Relaxed crystal structures

LaZn2AlSi (Imm2), relaxed in r2SCAN+rVV10:
{"group": "Imm2", "cell": {"a": 4.223, "b": 4.221, "c": 10.581}, "sites": [["La", "2a", 0, 0, 0], ["Zn", "2a", 0, 0, 0.3781], ["Zn", "2b", 0, 0.5, 0.2476], ["Al", "2b", 0, 0.5, 0.7474], ["Si", "2a", 0, 0, 0.6064]]}

LaZn3P3 (P63/mmc), relaxed in r2SCAN+rVV10:
{"group": "P6_3/mmc", "cell": {"a": 4.034, "c": 20.097}, "sites": [["La", "2a", 0, 0, 0], ["Zn", "4f", "1/3", "2/3", 0.1313], ["Zn", "2d", "1/3", "2/3", 0.75], ["P", "4f", "1/3", "2/3", 0.5902], ["P", "2c", "1/3", "2/3", 0.25]]}

RbLaZn2Sb2O (P4/nmm), relaxed in r2SCAN+rVV10:
{"group": "P4/nmm", "origin": 2, "cell": {"a": 4.36, "c": 18.004}, "sites": [["Rb", "2c", 0.25, 0.25, 0.5711], ["La", "2c", 0.25, 0.25, 0.0596], ["Zn", "4f", 0.75, 0.25, 0.2542], ["Sb", "2c", 0.25, 0.25, 0.8372], ["Sb", "2c", 0.25, 0.25, 0.3444], ["O", "2a", 0.75, 0.25, 0]]}

KLaZn2Sb2O (P4/nmm), relaxed in r2SCAN+rVV10:
{"group": "P4/nmm", "origin": 2, "cell": {"a": 4.345, "c": 17.567}, "sites": [["K", "2c", 0.25, 0.25, 0.5714], ["La", "2c", 0.25, 0.25, 0.0617], ["Zn", "4f", 0.75, 0.25, 0.2616], ["Sb", "2c", 0.25, 0.25, 0.8324], ["Sb", "2c", 0.25, 0.25, 0.3548], ["O", "2a", 0.75, 0.25, 0]]}

LaZnPO (P4/nmm), relaxed in r2SCAN+rVV10:
{"group": "P4/nmm", "origin": 2, "cell": {"a": 4.015, "c": 8.868}, "sites": [["La", "2c", 0.25, 0.25, 0.1403], ["Zn", "2b", 0.75, 0.25, 0.5], ["P", "2c", 0.25, 0.25, 0.6624], ["O", "2a", 0.75, 0.25, 0]]}

La5Zn3P3O5Br2 (P4/nmm), relaxed in r2SCAN+rVV10:
{"group": "P4/nmm", "origin": 2, "cell": {"a": 4.048, "c": 41.953}, "sites": [["La", "2c", 0.25, 0.25, 0.0295], ["La", "2c", 0.25, 0.25, 0.8442], ["La", "2c", 0.25, 0.25, 0.2146], ["La", "2c", 0.25, 0.25, 0.6342], ["La", "2c", 0.25, 0.25, 0.4244], ["Zn", "4f", 0.75, 0.25, 0.2902], ["Zn", "2b", 0.75, 0.25, 0.5], ["P", "2c", 0.25, 0.25, 0.7439], ["P", "2c", 0.25, 0.25, 0.3243], ["P", "2c", 0.25, 0.25, 0.5341], ["O", "2a", 0.75, 0.25, 0], ["O", "4f", 0.75, 0.25, 0.1852], ["O", "4f", 0.75, 0.25, 0.3951], ["Br", "2c", 0.25, 0.25, 0.9337], ["Br", "2c", 0.25, 0.25, 0.1189]]}

La5Zn3P3O5Br2 (P4/nmm), relaxed in r2SCAN:
{"group": "P4/nmm", "origin": 2, "cell": {"a": 4.053, "c": 43.043}, "sites": [["La", "2c", 0.25, 0.25, 0.0288], ["La", "2c", 0.25, 0.25, 0.8387], ["La", "2c", 0.25, 0.25, 0.2187], ["La", "2c", 0.25, 0.25, 0.632], ["La", "2c", 0.25, 0.25, 0.4254], ["Zn", "4f", 0.75, 0.25, 0.2934], ["Zn", "2b", 0.75, 0.25, 0.5], ["P", "2c", 0.25, 0.25, 0.7399], ["P", "2c", 0.25, 0.25, 0.3267], ["P", "2c", 0.25, 0.25, 0.5333], ["O", "2a", 0.75, 0.25, 0], ["O", "4f", 0.75, 0.25, 0.1901], ["O", "4f", 0.75, 0.25, 0.3967], ["Br", "2c", 0.25, 0.25, 0.9341], ["Br", "2c", 0.25, 0.25, 0.1242]]}

La2Zn3Cl12 (C2/c), relaxed in r2SCAN+rVV10:
{"group": "C2/c", "cell": {"a": 9.007, "b": 13.984, "c": 14.288, "beta": 108.47}, "sites": [["La", "8f", 0.3314, 0.374, 0.4076], ["Zn", "4e", 0, 0.1089, 0.25], ["Zn", "8f", 0.1537, 0.3657, 0.0782], ["Cl", "8f", 0.1997, 0.0391, 0.2171], ["Cl", "8f", 0.1228, 0.2012, 0.3915], ["Cl", "8f", 0.3574, 0.4563, 0.0478], ["Cl", "8f", 0.9658, 0.4526, 0.1122], ["Cl", "8f", 0.2808, 0.2911, 0.2214], ["Cl", "8f", 0.0435, 0.2867, 0.9373]]}

La5Zn3P3O5Br2 (R-3m), relaxed in r2SCAN+rVV10:
{"group": "R-3m", "cell": {"a": 4.035, "c": 154.974}, "sites": [["La", "6c", 0, 0, 0.6765], ["La", "6c", 0, 0, 0.7224], ["La", "6c", 0, 0, 0.0754], ["La", "6c", 0, 0, 0.1231], ["La", "6c", 0, 0, 0.4762], ["Zn", "6c", 0, 0, 0.76], ["Zn", "6c", 0, 0, 0.4385], ["Zn", "6c", 0, 0, 0.1608], ["P", "6c", 0, 0, 0.4223], ["P", "6c", 0, 0, 0.7762], ["P", "6c", 0, 0, 0.823], ["O", "6c", 0, 0, 0.3391], ["O", "6c", 0, 0, 0.0598], ["O", "6c", 0, 0, 0.7379], ["O", "6c", 0, 0, 0.4606], ["O", "6c", 0, 0, 0.1387], ["Br", "6c", 0, 0, 0.0227], ["Br", "6c", 0, 0, 0.3762]]}
